Relaxed crystal structures

FeCrNb2O8 (P2), relaxed in r2SCAN+U:
{"group": "P2", "cell": {"a": 4.631, "b": 5.602, "c": 4.997, "beta": 90.84}, "sites": [["Nb", "1a", 0, 0.178, 0], ["Nb", "1b", 0, 0.8156, 0.5], ["Fe", "1c", 0.5, 0.6601, 0], ["Cr", "1d", 0.5, 0.3401, 0.5], ["O", "2e", 0.2277, 0.106, 0.3279], ["O", "2e", 0.2241, 0.8788, 0.8284], ["O", "2e", 0.2708, 0.3756, 0.8293], ["O", "2e", 0.2685, 0.6044, 0.3344]]}

FeNbV2O8 (Cmmm), relaxed in r2SCAN+U:
{"group": "Cmmm", "cell": {"a": 6.431, "b": 6.471, "c": 6.042}, "sites": [["Fe", "2a", 0, 0, 0], ["Nb", "2d", 0, 0, 0.5], ["V", "4l", 0, 0.5, 0.2416], ["O", "4i", 0, 0.3095, 0], ["O", "4j", 0, 0.3047, 0.5], ["O", "8o", 0.2055, 0, 0.2549]]}

FeV2SbO8 (Cmmm), relaxed in r2SCAN+U:
{"group": "Cmmm", "cell": {"a": 6.391, "b": 6.435, "c": 6.085}, "sites": [["Fe", "2a", 0, 0, 0], ["Sb", "2d", 0, 0, 0.5], ["V", "4l", 0, 0.5, 0.2408], ["O", "4i", 0, 0.3108, 0], ["O", "4j", 0, 0.306, 0.5], ["O", "8o", 0.2036, 0, 0.2531]]}

Ba2FeCrO8 (I-4), relaxed in r2SCAN+U:
{"group": "I-4", "cell": {"a": 5.298, "c": 13.3}, "sites": [["Fe", "2a", 0, 0, 0], ["Cr", "2c", 0, 0.5, 0.25], ["Ba", "2b", 0, 0, 0.5], ["Ba", "2d", 0, 0.5, 0.75], ["O", "8g", 0.2485, 0.0649, 0.0688], ["O", "8g", 0.931, 0.746, 0.3196]]}

BaCrO4 (I41/a), no spin, relaxed in r2SCAN+U:
{"group": "I4_1/a", "origin": 2, "cell": {"a": 5.33, "c": 13.219}, "sites": [["Ba", "4a", 0, 0.25, 0.125], ["Cr", "4b", 0, 0.25, 0.625], ["O", "16f", 0.0755, 0.0074, 0.6951]]}

FeTa2MoO8 (Imm2), relaxed in r2SCAN+U:
{"group": "Imm2", "cell": {"a": 6.666, "b": 6.679, "c": 6.259}, "sites": [["Fe", "2a", 0, 0, 0], ["Ta", "2a", 0, 0, 0.4967], ["Mo", "2b", 0, 0.5, 0.249], ["Ta", "2b", 0, 0.5, 0.7331], ["O", "4c", 0.3034, 0, 0.0085], ["O", "4c", 0.307, 0, 0.4915], ["O", "4d", 0, 0.2035, 0.2751], ["O", "4d", 0, 0.2017, 0.7299]]}

La2FeMoO8 (I-4), relaxed in r2SCAN+U:
{"group": "I-4", "cell": {"a": 5.356, "c": 11.576}, "sites": [["Fe", "2a", 0, 0, 0], ["Mo", "2c", 0, 0.5, 0.25], ["La", "2b", 0, 0, 0.5], ["La", "2d", 0, 0.5, 0.75], ["O", "8g", 0.2502, 0.1542, 0.0802], ["O", "8g", 0.8566, 0.7454, 0.3285]]}

FeTa2VO8 (Imm2), relaxed in r2SCAN+U:
{"group": "Imm2", "cell": {"a": 6.619, "b": 6.611, "c": 6.101}, "sites": [["Fe", "2a", 0, 0, 0], ["Ta", "2a", 0, 0, 0.4906], ["V", "2b", 0, 0.5, 0.2514], ["Ta", "2b", 0, 0.5, 0.7385], ["O", "4c", 0.3011, 0, 0.0083], ["O", "4c", 0.3025, 0, 0.4954], ["O", "4d", 0, 0.2008, 0.26], ["O", "4d", 0, 0.1973, 0.745]]}
